Relaxed structures from a DFT study of these cases:
- MoO2Cl2 adsorbed on a full inhibitor layer of acetic acid (bound by AcOH → C2H3O2* + ½ H2; 7.4 per nm²) on bare W(110)
- the reaction MoO2Cl2 → MoO2Cl* + Cl* at a full inhibitor layer of acetic acid (bound by AcOH → C2H3O2* + ½ H2; 7.4 per nm²) on bare W(110)
- the reaction [C2H3O2]* + MoO2Cl2 → Cl* + [C2H3O2]MoO2Cl* at a full inhibitor layer of acetic acid (bound by AcOH → C2H3O2* + ½ H2; 7.4 per nm²) on bare W(110)
- the reaction MoO2Cl2 → MoOCl2* + O* at a full inhibitor layer of acetic acid (bound by AcOH → C2H3O2* + ½ H2; 7.4 per nm²) on bare W(110)
- MoO2Cl2 adsorbed on a full inhibitor layer of acetic acid (bound by AcOH → C2H3O2* + ½ H2; 7.4 per nm²), less one molecule per cell, on bare W(110)
- the reaction [C2H3O2]* + MoO2Cl2 → Cl* + [C2H3O2]MoO2Cl* at a full inhibitor layer of acetic acid (bound by AcOH → C2H3O2* + ½ H2; 7.4 per nm²), less one molecule per cell, on bare W(110)
- the reaction MoO2Cl2 → MoO2Cl* + Cl* at a full inhibitor layer of acetic acid (bound by AcOH → C2H3O2* + ½ H2; 7.4 per nm²), less one molecule per cell, on bare W(110)

They can include metastable forms and reference structures, such as a clean host or a free molecule. Learned potentials proposed many of the starting structures, and made any amorphous part.

A slab (C20Cl2H30MoO22W84), relaxed in r2SCAN+rVV10 with the first 42 atoms held:
159
Lattice="12.9382 0 0 -5.9863 11.47 0 0 0 30" pbc="T T F"
W 3.862 0.273 6
W 11.586 0.819 6
W 6.373 1.365 6
W 1.159 1.912 6
W 8.883 2.458 6
W 3.669 3.004 6
W -1.545 3.55 6
W 6.179 4.096 6
W 0.965 4.643 6
W 8.69 5.189 6
W 3.476 5.735 6
W -1.738 6.281 6
W 5.986 6.827 6
W 0.772 7.374 6
W 8.497 7.92 6
W 3.283 8.466 6
W -1.931 9.012 6
W 5.793 9.558 6
W 0.579 10.104 6
W -4.635 10.651 6
W 3.09 11.197 6
W 0 0 8.235
W 7.724 0.546 8.235
W 2.51 1.092 8.235
W 10.235 1.639 8.235
W 5.021 2.185 8.235
W -0.193 2.731 8.235
W 7.531 3.277 8.235
W 2.317 3.823 8.235
W 10.042 4.37 8.235
W 4.828 4.916 8.235
W -0.386 5.462 8.235
W 7.338 6.008 8.235
W 2.124 6.554 8.235
W -3.09 7.101 8.235
W 4.635 7.647 8.235
W -0.579 8.193 8.235
W 7.145 8.739 8.235
W 1.931 9.285 8.235
W -3.283 9.832 8.235
W 4.441 10.378 8.235
W -0.772 10.924 8.235
W 11.596 0.833 10.444
W 3.859 0.275 10.462
W 6.381 1.363 10.485
W 1.157 1.917 10.469
W 8.89 2.455 10.468
W 3.674 3.005 10.455
W -1.554 3.548 10.467
W 6.18 4.088 10.464
W 0.969 4.637 10.466
W 8.685 5.193 10.46
W 3.479 5.732 10.464
W -1.735 6.282 10.462
W 5.977 6.829 10.462
W 0.769 7.37 10.479
W 8.494 7.921 10.459
W 3.269 8.453 10.452
W -1.93 9.012 10.453
W 5.793 9.565 10.464
W 0.581 10.106 10.467
W -4.634 10.656 10.481
W 3.099 11.193 10.462
W 4.434 10.384 12.562
W 12.921 0 12.694
W 7.745 0.527 12.707
W 2.54 1.093 12.661
W 10.227 1.63 12.694
W 5.025 2.196 12.686
W -0.181 2.714 12.674
W 7.518 3.287 12.669
W 2.315 3.838 12.691
W 10.037 4.366 12.664
W 4.804 4.929 12.673
W -0.415 5.466 12.666
W 7.342 6.005 12.656
W 2.111 6.549 12.672
W -3.119 7.12 12.66
W 4.657 7.662 12.67
W -0.597 8.184 12.679
W 7.132 8.755 12.663
W 1.959 9.264 12.681
W -3.268 9.838 12.682
W -0.749 10.9 12.654
O 2.587 0.887 14.719
O 10.252 1.932 14.73
O 0.038 2.848 14.738
O 7.313 3.214 14.729
O 2.094 3.701 14.746
O 10.011 4.142 14.738
O 4.874 5.207 14.731
O -0.484 5.681 14.731
O 7.535 6.154 14.73
O -3.343 6.995 14.731
O 7.173 8.945 14.718
O 1.948 9.004 14.75
O -0.552 10.952 14.706
O 7.487 0.329 14.772
O 5.25 2.375 14.764
O 2.108 6.785 14.751
O 4.734 7.431 14.753
O -0.692 7.898 14.75
O -3.178 10.142 14.759
O 6.883 11.149 14.776
C 10.149 3.034 15.342
C 1.074 3.252 15.348
C 4.838 6.316 15.346
C 8.553 6.603 15.335
C -0.681 6.775 15.338
C -3.183 11.27 15.337
C 0.493 11.282 15.343
C 6.269 2.852 15.35
C 2.052 7.898 15.359
C 7.049 10.034 15.356
Cl 4.009 10.932 16.582
C 6.28 2.987 16.837
C 10.187 3.011 16.832
C 1.078 3.202 16.839
C 4.918 6.278 16.836
C -0.921 6.71 16.811
C 8.516 6.666 16.827
C 2.121 7.92 16.849
C 7.128 9.953 16.842
C 0.502 11.027 16.811
C -2.912 11.377 16.801
H 3.87 0.64 16.936
H -1.734 6.009 16.991
H -0.053 10.111 17.005
H 6.708 3.952 17.103
H 5.847 5.793 17.126
H -4.854 9.509 17.119
H 0.596 2.287 17.187
H 11.024 2.398 17.167
H 9.274 2.543 17.207
H 5.277 2.891 17.249
H 2.094 3.273 17.22
H 0.491 4.041 17.222
H 10.273 4.016 17.24
H 4.104 5.665 17.226
H 8.61 5.654 17.232
H 7.56 7.07 17.152
H -3.614 7.282 17.209
H -1.176 7.69 17.208
H 2.997 8.492 17.156
H 6.345 9.287 17.208
H -2.617 10.419 17.221
H 1.518 10.959 17.183
H 2.196 0.289 17.322
H 5.978 0.36 17.344
H 6.931 2.226 17.273
H -0.039 6.324 17.321
H 2.175 6.912 17.251
H 4.875 7.274 17.269
H 1.254 8.436 17.256
H 7.021 10.93 17.302
Mo 4.437 11.156 18.811
O 11.779 0.692 19.026
O 4.646 9.6 19.461
Cl 8.521 0.699 19.613

A slab (C20Cl2H30MoO22W84), relaxed in r2SCAN+rVV10 with the first 42 atoms held:
159
Lattice="12.9382 0 0 -5.9863 11.47 0 0 0 30" pbc="T T F"
W 3.862 0.273 6
W 11.586 0.819 6
W 6.373 1.365 6
W 1.159 1.912 6
W 8.883 2.458 6
W 3.669 3.004 6
W -1.545 3.55 6
W 6.179 4.096 6
W 0.965 4.643 6
W 8.69 5.189 6
W 3.476 5.735 6
W -1.738 6.281 6
W 5.986 6.827 6
W 0.772 7.374 6
W 8.497 7.92 6
W 3.283 8.466 6
W -1.931 9.012 6
W 5.793 9.558 6
W 0.579 10.104 6
W -4.635 10.651 6
W 3.09 11.197 6
W 0 0 8.235
W 7.724 0.546 8.235
W 2.51 1.092 8.235
W 10.235 1.639 8.235
W 5.021 2.185 8.235
W -0.193 2.731 8.235
W 7.531 3.277 8.235
W 2.317 3.823 8.235
W 10.042 4.37 8.235
W 4.828 4.916 8.235
W -0.386 5.462 8.235
W 7.338 6.008 8.235
W 2.124 6.554 8.235
W -3.09 7.101 8.235
W 4.635 7.647 8.235
W -0.579 8.193 8.235
W 7.145 8.739 8.235
W 1.931 9.285 8.235
W -3.283 9.832 8.235
W 4.441 10.378 8.235
W -0.772 10.924 8.235
W 11.597 0.832 10.444
W 3.86 0.275 10.462
W 6.382 1.363 10.485
W 1.157 1.917 10.468
W 8.89 2.455 10.468
W 3.674 3.005 10.455
W -1.554 3.548 10.466
W 6.179 4.088 10.463
W 0.969 4.637 10.465
W 8.684 5.193 10.46
W 3.479 5.733 10.464
W -1.736 6.282 10.461
W 5.977 6.829 10.461
W 0.769 7.37 10.479
W 8.494 7.922 10.459
W 3.269 8.453 10.452
W -1.931 9.013 10.453
W 5.793 9.565 10.464
W 0.581 10.106 10.467
W -4.634 10.656 10.481
W 3.099 11.193 10.462
W 4.433 10.384 12.562
W 12.921 0.001 12.693
W 7.746 0.527 12.707
W 2.539 1.091 12.661
W 10.228 1.63 12.695
W 5.024 2.196 12.685
W -0.18 2.714 12.674
W 7.517 3.288 12.669
W 2.316 3.839 12.689
W 10.037 4.365 12.664
W 4.805 4.929 12.674
W -0.415 5.466 12.665
W 7.341 6.006 12.655
W 2.111 6.549 12.672
W -3.119 7.12 12.66
W 4.657 7.662 12.668
W -0.598 8.184 12.68
W 7.133 8.757 12.661
W 1.958 9.264 12.68
W -3.267 9.838 12.684
W -0.748 10.9 12.654
O 2.589 0.889 14.719
O 10.248 1.933 14.731
O 0.041 2.847 14.736
O 7.31 3.213 14.731
O 2.096 3.702 14.744
O 10.005 4.143 14.736
O 4.871 5.211 14.734
O -0.485 5.675 14.727
O 7.535 6.155 14.729
O -3.343 6.995 14.731
O 7.175 8.946 14.719
O 1.948 9.004 14.75
O -0.547 10.952 14.708
O 7.49 0.331 14.771
O 5.248 2.375 14.762
O 2.107 6.784 14.751
O 4.734 7.434 14.75
O -0.692 7.893 14.754
O -3.175 10.144 14.762
O 6.885 11.151 14.774
C 6.265 2.85 15.35
C 10.131 3.035 15.343
C 1.077 3.25 15.346
C 4.839 6.32 15.346
C 8.553 6.604 15.334
C -0.682 6.768 15.338
C -3.178 11.274 15.338
C 0.498 11.281 15.343
C 2.051 7.898 15.358
C 7.054 10.037 15.355
Cl 4.026 10.916 16.584
C 6.273 2.986 16.837
C 10.145 3.009 16.832
C 1.082 3.196 16.837
C 4.928 6.292 16.836
C -0.918 6.694 16.811
C 8.51 6.672 16.825
C 2.119 7.919 16.849
C 7.144 9.962 16.841
C 0.513 11.026 16.812
C -2.896 11.383 16.8
H 3.897 0.635 16.924
H -1.712 5.972 16.993
H -0.074 10.132 17.014
H 6.653 3.972 17.1
H 5.873 5.835 17.12
H 7.579 7.138 17.141
H -4.835 9.521 17.114
H 0.599 2.282 17.185
H 9.311 2.401 17.188
H 11.061 2.53 17.18
H 2.1 3.264 17.216
H 0.498 4.036 17.223
H 10.07 4.011 17.246
H 4.133 5.663 17.239
H 8.533 5.659 17.236
H 2.18 6.912 17.25
H -3.586 7.237 17.213
H -1.192 7.667 17.212
H 2.992 8.497 17.154
H 6.363 9.299 17.217
H -2.61 10.423 17.222
H 1.532 10.919 17.168
H 2.221 0.309 17.325
H 6.962 2.259 17.272
H 5.276 2.846 17.251
H -0.024 6.328 17.317
H 4.865 7.291 17.26
H 1.248 8.431 17.255
H 7.041 10.942 17.295
H 6.033 0.38 17.353
Mo 4.49 11.218 18.799
O 11.801 0.805 18.967
O 4.759 9.693 19.495
Cl 8.55 0.716 19.598

A slab (C20Cl2H30MoO22W84, net moment 0.7 μB), relaxed in r2SCAN+rVV10 with the first 42 atoms held:
159
Lattice="12.9382 0 0 -5.9863 11.47 0 0 0 30" pbc="T T F"
W 3.862 0.273 6
W 11.586 0.819 6
W 6.373 1.365 6
W 1.159 1.912 6
W 8.883 2.458 6
W 3.669 3.004 6
W -1.545 3.55 6
W 6.179 4.096 6
W 0.965 4.643 6
W 8.69 5.189 6
W 3.476 5.735 6
W -1.738 6.281 6
W 5.986 6.827 6
W 0.772 7.374 6
W 8.497 7.92 6
W 3.283 8.466 6
W -1.931 9.012 6
W 5.793 9.558 6
W 0.579 10.104 6
W -4.635 10.651 6
W 3.09 11.197 6
W 0 0 8.235
W 7.724 0.546 8.235
W 2.51 1.092 8.235
W 10.235 1.639 8.235
W 5.021 2.185 8.235
W -0.193 2.731 8.235
W 7.531 3.277 8.235
W 2.317 3.823 8.235
W 10.042 4.37 8.235
W 4.828 4.916 8.235
W -0.386 5.462 8.235
W 7.338 6.008 8.235
W 2.124 6.554 8.235
W -3.09 7.101 8.235
W 4.635 7.647 8.235
W -0.579 8.193 8.235
W 7.145 8.739 8.235
W 1.931 9.285 8.235
W -3.283 9.832 8.235
W 4.441 10.378 8.235
W -0.772 10.924 8.235
W 11.598 0.834 10.444
W 3.859 0.274 10.462
W 6.382 1.363 10.485
W 1.157 1.917 10.468
W 8.89 2.455 10.468
W 3.674 3.004 10.455
W -1.554 3.547 10.467
W 6.181 4.089 10.463
W 0.97 4.637 10.466
W 8.684 5.192 10.46
W 3.479 5.732 10.465
W -1.735 6.282 10.461
W 5.977 6.829 10.462
W 0.77 7.37 10.48
W 8.494 7.922 10.459
W 3.267 8.452 10.452
W -1.931 9.014 10.453
W 5.793 9.566 10.465
W 0.581 10.106 10.467
W -4.634 10.656 10.481
W 3.098 11.193 10.461
W 4.434 10.383 12.562
W 12.923 0.002 12.696
W 7.746 0.527 12.708
W 2.538 1.09 12.663
W 10.228 1.63 12.696
W 5.025 2.196 12.686
W -0.18 2.713 12.675
W 7.518 3.288 12.669
W 2.316 3.838 12.69
W 10.036 4.364 12.667
W 4.806 4.93 12.675
W -0.416 5.468 12.665
W 7.342 6.005 12.656
W 2.112 6.549 12.675
W -3.119 7.119 12.658
W 4.656 7.66 12.671
W -0.597 8.186 12.681
W 7.133 8.756 12.661
W 1.958 9.264 12.682
W -3.268 9.838 12.685
W -0.749 10.9 12.655
O 2.589 0.887 14.718
O 10.255 1.934 14.725
O 0.039 2.849 14.734
O 7.313 3.213 14.727
O 2.095 3.7 14.745
O 10.009 4.142 14.735
O 4.874 5.208 14.731
O -0.485 5.679 14.727
O 7.536 6.155 14.727
O -3.343 6.994 14.727
O -0.692 7.896 14.75
O 7.174 8.943 14.712
O 1.945 9.005 14.746
O -0.55 10.953 14.705
O 7.485 0.332 14.766
O 5.251 2.377 14.762
O 2.109 6.786 14.751
O 4.734 7.43 14.75
O -3.176 10.143 14.76
O 6.886 11.147 14.771
C 6.27 2.852 15.35
C 10.147 3.034 15.342
C 1.074 3.252 15.347
C 4.838 6.317 15.346
C 8.554 6.603 15.333
C -0.681 6.773 15.337
C -3.181 11.272 15.339
C 0.495 11.283 15.342
C 2.051 7.901 15.359
C 7.052 10.032 15.353
Cl 4.011 10.912 16.577
C 6.283 2.986 16.836
C 10.182 3.008 16.829
C 1.073 3.2 16.838
C 4.915 6.282 16.836
C -0.915 6.705 16.81
C 8.517 6.664 16.824
C 2.122 7.926 16.848
C 7.137 9.952 16.837
C 0.509 11.03 16.809
C -2.907 11.38 16.801
H 3.871 0.646 16.935
H -1.724 5.999 16.994
H -0.05 10.117 17.005
H 6.708 3.952 17.1
H 5.844 5.798 17.129
H -4.845 9.504 17.111
H 0.602 2.28 17.185
H 11.036 2.42 17.168
H 9.286 2.507 17.203
H 2.086 3.286 17.224
H 0.471 4.029 17.218
H 10.234 4.012 17.24
H 4.102 5.667 17.225
H 8.604 5.652 17.229
H 7.564 7.075 17.151
H -3.609 7.274 17.207
H -1.172 7.683 17.21
H 2.994 8.507 17.152
H 6.352 9.291 17.208
H -2.608 10.423 17.221
H 1.527 10.959 17.177
H 2.199 0.287 17.324
H 5.992 0.365 17.344
H 6.939 2.229 17.271
H 5.282 2.887 17.25
H -0.029 6.322 17.316
H 2.181 6.92 17.253
H 4.869 7.278 17.267
H 1.253 8.44 17.254
H 7.034 10.929 17.298
Mo 4.514 11.184 18.807
O 11.847 0.758 18.953
Cl 8.558 0.744 19.539
O 4.726 9.63 19.472

A slab (C20Cl2H30MoO22W84), relaxed in r2SCAN+rVV10 with the first 42 atoms held:
159
Lattice="12.9382 0 0 -5.9863 11.47 0 0 0 30" pbc="T T F"
W 3.862 0.273 6
W 11.586 0.819 6
W 6.373 1.365 6
W 1.159 1.912 6
W 8.883 2.458 6
W 3.669 3.004 6
W -1.545 3.55 6
W 6.179 4.096 6
W 0.965 4.643 6
W 8.69 5.189 6
W 3.476 5.735 6
W -1.738 6.281 6
W 5.986 6.827 6
W 0.772 7.374 6
W 8.497 7.92 6
W 3.283 8.466 6
W -1.931 9.012 6
W 5.793 9.558 6
W 0.579 10.104 6
W -4.635 10.651 6
W 3.09 11.197 6
W 0 0 8.235
W 7.724 0.546 8.235
W 2.51 1.092 8.235
W 10.235 1.639 8.235
W 5.021 2.185 8.235
W -0.193 2.731 8.235
W 7.531 3.277 8.235
W 2.317 3.823 8.235
W 10.042 4.37 8.235
W 4.828 4.916 8.235
W -0.386 5.462 8.235
W 7.338 6.008 8.235
W 2.124 6.554 8.235
W -3.09 7.101 8.235
W 4.635 7.647 8.235
W -0.579 8.193 8.235
W 7.145 8.739 8.235
W 1.931 9.285 8.235
W -3.283 9.832 8.235
W 4.441 10.378 8.235
W -0.772 10.924 8.235
W -1.929 9.018 10.445
W 3.089 11.194 10.442
W 3.857 0.272 10.463
W 11.595 0.814 10.466
W 6.366 1.367 10.481
W 1.153 1.916 10.471
W 8.883 2.455 10.456
W 3.665 2.994 10.482
W -1.552 3.549 10.468
W 6.177 4.091 10.46
W 0.969 4.638 10.468
W 8.685 5.188 10.458
W 3.481 5.729 10.463
W -1.735 6.278 10.46
W 5.983 6.831 10.458
W 0.774 7.369 10.466
W 8.495 7.92 10.473
W 3.283 8.466 10.455
W 5.799 9.564 10.463
W 0.576 10.11 10.463
W -4.624 10.663 10.48
W 7.355 5.986 12.648
W -3.103 7.079 12.65
W -0.597 8.206 12.647
W 1.971 9.26 12.649
W -0.017 0.04 12.696
W 7.739 0.534 12.663
W 10.216 1.636 12.652
W 5.012 2.204 12.666
W -0.193 2.749 12.674
W 7.49 3.271 12.662
W 2.304 3.852 12.692
W 10.034 4.341 12.669
W 4.808 4.921 12.685
W -0.425 5.493 12.669
W 2.114 6.551 12.66
W 4.687 7.651 12.654
W 7.17 8.73 12.675
W -3.263 9.834 12.674
W 4.446 10.361 12.664
W -0.749 10.895 12.681
W 2.523 1.081 12.777
O 7.588 0.324 14.72
O 2.798 1.139 14.656
O 10.274 1.837 14.712
O -0.048 3.069 14.746
O 7.249 3.137 14.718
O 4.918 5.222 14.744
O -0.538 5.812 14.736
O 7.572 6.021 14.713
O -3.299 6.836 14.74
O 2.149 6.791 14.737
O 4.802 7.445 14.721
O -0.685 8.025 14.699
O 2.019 9.01 14.718
O -3.457 9.71 14.724
O 4.612 10.473 14.696
O -0.433 10.9 14.732
O 2.048 3.807 14.772
O 10.028 4.047 14.761
O 7.432 8.839 14.751
O 6.626 11.419 14.774
O 5.198 2.307 14.995
C 10.214 2.935 15.34
C 0.911 3.649 15.336
C 4.967 6.343 15.33
C 8.632 6.337 15.328
C -0.694 6.923 15.322
C 2.163 7.912 15.33
C -4.473 9.286 15.346
C 5.593 10.953 15.341
C 0.646 11.206 15.32
C 6.328 2.733 15.466
Mo 3.454 1.632 16.318
C 0.709 4.243 16.686
H 1.175 5.224 16.677
C 10.406 2.865 16.82
C 8.666 6.078 16.798
C 5.249 6.386 16.793
C -0.895 6.99 16.802
C 2.41 7.942 16.804
C -4.435 9.332 16.832
C 0.848 10.855 16.755
C 5.477 10.911 16.827
C 6.653 2.728 16.925
H -0.351 4.318 16.888
H 1.902 10.63 16.903
H 7.665 2.342 17.026
H 11.4 2.456 17.01
H 8.476 5.017 16.955
H 6.004 5.644 17.032
H -1.48 7.877 17.036
H 3.356 8.46 16.974
H 0.21 10.015 17.016
O 4.259 0.39 17.077
H 5.583 7.383 17.075
H 5.554 9.867 17.144
H -4.459 10.38 17.142
H 4.485 11.264 17.109
H -1.383 6.091 17.164
H 9.617 6.356 17.233
H 2.468 6.934 17.205
H -3.493 8.917 17.189
H 12.24 0.024 17.31
H 9.689 2.169 17.257
H 6.639 3.753 17.294
H 10.312 3.839 17.291
H 7.872 6.632 17.294
H 0.062 7.065 17.317
H 1.638 8.504 17.32
H 7.66 8.806 17.27
H 6.556 0.21 17.405
H 4.363 6.114 17.36
Cl 1.422 1.259 17.453
H 5.96 2.158 17.529
H 1.188 3.653 17.46
Cl 3.736 3.571 17.629

A slab (C20Cl2H30MoO22W84, net moment 0.9 μB), relaxed in r2SCAN+rVV10 with the first 42 atoms held:
159
Lattice="12.9382 0 0 -5.9863 11.47 0 0 0 30" pbc="T T F"
W 3.862 0.273 6
W 11.586 0.819 6
W 6.373 1.365 6
W 1.159 1.912 6
W 8.883 2.458 6
W 3.669 3.004 6
W -1.545 3.55 6
W 6.179 4.096 6
W 0.965 4.643 6
W 8.69 5.189 6
W 3.476 5.735 6
W -1.738 6.281 6
W 5.986 6.827 6
W 0.772 7.374 6
W 8.497 7.92 6
W 3.283 8.466 6
W -1.931 9.012 6
W 5.793 9.558 6
W 0.579 10.104 6
W -4.635 10.651 6
W 3.09 11.197 6
W 0 0 8.235
W 7.724 0.546 8.235
W 2.51 1.092 8.235
W 10.235 1.639 8.235
W 5.021 2.185 8.235
W -0.193 2.731 8.235
W 7.531 3.277 8.235
W 2.317 3.823 8.235
W 10.042 4.37 8.235
W 4.828 4.916 8.235
W -0.386 5.462 8.235
W 7.338 6.008 8.235
W 2.124 6.554 8.235
W -3.09 7.101 8.235
W 4.635 7.647 8.235
W -0.579 8.193 8.235
W 7.145 8.739 8.235
W 1.931 9.285 8.235
W -3.283 9.832 8.235
W 4.441 10.378 8.235
W -0.772 10.924 8.235
W -1.928 9.019 10.447
W 3.088 11.194 10.442
W 3.856 0.273 10.463
W 11.595 0.815 10.466
W 6.365 1.365 10.481
W 1.156 1.916 10.473
W 8.883 2.455 10.456
W 3.665 2.995 10.48
W -1.552 3.549 10.466
W 6.176 4.091 10.46
W 0.969 4.638 10.467
W 8.685 5.188 10.457
W 3.481 5.729 10.463
W -1.735 6.279 10.46
W 5.983 6.831 10.458
W 0.774 7.37 10.466
W 8.496 7.921 10.473
W 3.282 8.466 10.455
W 5.799 9.565 10.462
W 0.576 10.111 10.462
W -4.623 10.662 10.48
W 7.354 5.986 12.648
W -3.103 7.08 12.648
W -0.595 8.207 12.648
W -0.016 0.042 12.694
W 7.739 0.532 12.662
W 10.217 1.637 12.651
W 5.01 2.196 12.666
W -0.194 2.749 12.674
W 7.493 3.275 12.658
W 2.301 3.852 12.691
W 10.033 4.341 12.67
W 4.81 4.925 12.683
W -0.426 5.493 12.667
W 2.113 6.552 12.659
W 4.688 7.651 12.655
W 7.171 8.731 12.672
W 1.971 9.26 12.651
W -3.261 9.843 12.677
W 4.448 10.361 12.663
W -0.75 10.899 12.688
W 2.523 1.085 12.771
O 7.592 0.323 14.72
O 2.727 1.164 14.683
O 10.271 1.836 14.712
O -0.047 3.055 14.745
O 7.249 3.135 14.713
O 4.92 5.222 14.745
O -0.535 5.808 14.735
O 7.573 6.022 14.714
O -3.298 6.836 14.74
O 2.148 6.79 14.736
O 4.802 7.445 14.721
O -0.683 8.021 14.701
O 7.431 8.838 14.749
O 2.02 9.008 14.72
O -3.458 9.712 14.727
O 4.618 10.475 14.696
O -0.429 10.901 14.74
O 2.036 3.83 14.768
O 10.03 4.046 14.763
O 6.631 11.425 14.773
O 5.199 2.3 14.981
C 10.211 2.934 15.34
C 0.906 3.646 15.335
C 4.969 6.343 15.33
C 8.633 6.337 15.328
C -0.691 6.918 15.322
C 2.162 7.909 15.33
C -4.474 9.282 15.345
C 5.598 10.957 15.34
C 0.652 11.206 15.324
C 6.326 2.729 15.457
Mo 3.443 1.63 16.319
C 0.695 4.22 16.693
H 1.176 5.193 16.712
C 10.397 2.859 16.821
C 8.669 6.072 16.797
C 5.256 6.391 16.792
C -0.892 6.983 16.802
C 2.407 7.935 16.805
C -4.436 9.315 16.832
C 0.863 10.854 16.758
C 5.482 10.917 16.827
C 6.648 2.728 16.917
H -0.367 4.307 16.878
H 8.489 5.008 16.948
H 1.914 10.609 16.892
H 7.657 2.334 17.02
H 11.391 2.449 17.013
H 5.996 5.637 17.036
H -1.477 7.87 17.037
H 3.355 8.449 16.978
H 0.212 10.028 17.029
O 4.3 0.427 17.099
H 5.61 7.384 17.064
H 5.56 9.875 17.146
H 4.49 11.27 17.108
H -1.381 6.084 17.164
H 9.618 6.354 17.233
H 2.459 6.926 17.203
H -3.492 8.903 17.186
H -4.467 10.359 17.152
H 12.245 0.032 17.308
H 9.679 2.162 17.253
H 6.646 3.756 17.278
H 10.303 3.832 17.295
H 7.871 6.615 17.296
H 0.065 7.057 17.317
H 1.636 8.5 17.32
H 7.661 8.781 17.265
H 6.597 0.217 17.408
H 4.366 6.145 17.365
Cl 1.457 1.223 17.515
H 5.952 2.167 17.526
H 1.15 3.608 17.464
Cl 3.725 3.588 17.596

A slab (C20Cl2H30MoO22W84), relaxed in r2SCAN+rVV10 with the first 42 atoms held:
159
Lattice="12.9382 0 0 -5.9863 11.47 0 0 0 30" pbc="T T F"
W 3.862 0.273 6
W 11.586 0.819 6
W 6.373 1.365 6
W 1.159 1.912 6
W 8.883 2.458 6
W 3.669 3.004 6
W -1.545 3.55 6
W 6.179 4.096 6
W 0.965 4.643 6
W 8.69 5.189 6
W 3.476 5.735 6
W -1.738 6.281 6
W 5.986 6.827 6
W 0.772 7.374 6
W 8.497 7.92 6
W 3.283 8.466 6
W -1.931 9.012 6
W 5.793 9.558 6
W 0.579 10.104 6
W -4.635 10.651 6
W 3.09 11.197 6
W 0 0 8.235
W 7.724 0.546 8.235
W 2.51 1.092 8.235
W 10.235 1.639 8.235
W 5.021 2.185 8.235
W -0.193 2.731 8.235
W 7.531 3.277 8.235
W 2.317 3.823 8.235
W 10.042 4.37 8.235
W 4.828 4.916 8.235
W -0.386 5.462 8.235
W 7.338 6.008 8.235
W 2.124 6.554 8.235
W -3.09 7.101 8.235
W 4.635 7.647 8.235
W -0.579 8.193 8.235
W 7.145 8.739 8.235
W 1.931 9.285 8.235
W -3.283 9.832 8.235
W 4.441 10.378 8.235
W -0.772 10.924 8.235
W -1.931 9.01 10.449
W 3.091 11.194 10.449
W 3.858 0.274 10.467
W 11.589 0.817 10.47
W 6.377 1.36 10.476
W 1.166 1.928 10.471
W 8.887 2.452 10.462
W 3.668 3.001 10.456
W -1.553 3.557 10.458
W 6.182 4.086 10.457
W 0.968 4.639 10.452
W 8.684 5.196 10.458
W 3.472 5.722 10.463
W -1.736 6.282 10.46
W 5.982 6.833 10.461
W 0.77 7.367 10.479
W 8.496 7.924 10.457
W 3.279 8.467 10.466
W 5.796 9.567 10.477
W 0.58 10.105 10.463
W -4.63 10.655 10.47
W -0.189 2.769 12.645
W 4.838 4.912 12.644
W 4.649 7.622 12.649
W -0.007 0.056 12.673
W 7.738 0.522 12.691
W 2.575 1.085 12.685
W 10.188 1.625 12.67
W 5.039 2.177 12.677
W 7.517 3.289 12.659
W 10.029 4.364 12.662
W -0.418 5.456 12.677
W 7.343 6.023 12.656
W 2.101 6.543 12.666
W -3.12 7.117 12.657
W -0.597 8.179 12.681
W 7.098 8.807 12.682
W 1.962 9.27 12.667
W -3.291 9.822 12.677
W 4.48 10.357 12.704
W -0.743 10.89 12.656
W 2.331 3.821 12.766
O 2.699 0.78 14.743
O 10.105 1.882 14.739
O 5.264 2.345 14.73
O -0.251 2.591 14.682
O 7.303 3.224 14.719
O 9.961 4.106 14.721
O 4.997 5.154 14.678
O -0.514 5.666 14.709
O 7.527 6.236 14.733
O 2.083 6.823 14.728
O -3.333 7.015 14.718
O 4.681 7.349 14.737
O 1.958 9.04 14.73
O -3.241 10.029 14.718
O -0.533 10.938 14.716
O 7.503 0.332 14.753
O 0.027 0.395 14.753
O -0.683 7.883 14.75
O 6.804 9.062 14.751
O 4.821 10.144 14.755
Cl 2.371 3.825 15.065
C -0.065 1.523 15.333
C 6.257 2.847 15.334
C 9.997 2.996 15.334
C 4.839 6.233 15.32
C 8.547 6.69 15.331
C -0.694 6.753 15.335
C 2.042 7.931 15.339
C 5.824 9.626 15.337
C -3.195 11.136 15.338
C 0.511 11.301 15.339
C 0.083 1.628 16.809
C 6.223 2.986 16.817
C 9.911 3.021 16.823
C 4.809 6.137 16.801
C -0.937 6.659 16.8
C 8.498 6.864 16.813
C 2.09 7.944 16.83
C 5.868 9.688 16.828
C -3.027 11.09 16.818
C 0.527 11.12 16.819
H -1.823 6.039 16.946
H 0.182 10.113 17.047
H 1.111 1.382 17.078
H -0.093 2.649 17.135
H 9.012 3.564 17.115
H 6.604 3.97 17.087
H 4.065 5.384 17.091
H 7.493 7.14 17.12
H -3.729 7.626 17.123
H 6.817 10.126 17.138
H -2.256 10.358 17.054
H 3.205 0.6 17.225
H 9.881 2.012 17.227
H 5.215 2.848 17.204
H 10.772 3.556 17.229
H 5.771 5.785 17.168
H 2.22 6.94 17.227
H -1.102 7.64 17.24
H 1.164 8.361 17.221
H 2.899 8.6 17.156
H 5.829 8.68 17.24
H 5.038 10.275 17.214
H 1.525 11.279 17.219
H 5.807 0.339 17.284
H 12.355 0.932 17.32
H 6.899 2.256 17.266
H 8.757 5.922 17.305
H -0.115 6.133 17.291
H 4.565 7.08 17.273
H -3.955 10.736 17.274
O 3.104 2.616 18.364
O 0.897 4.459 18.423
Mo 2.422 4.023 19.059
Cl 3.707 5.553 20.185
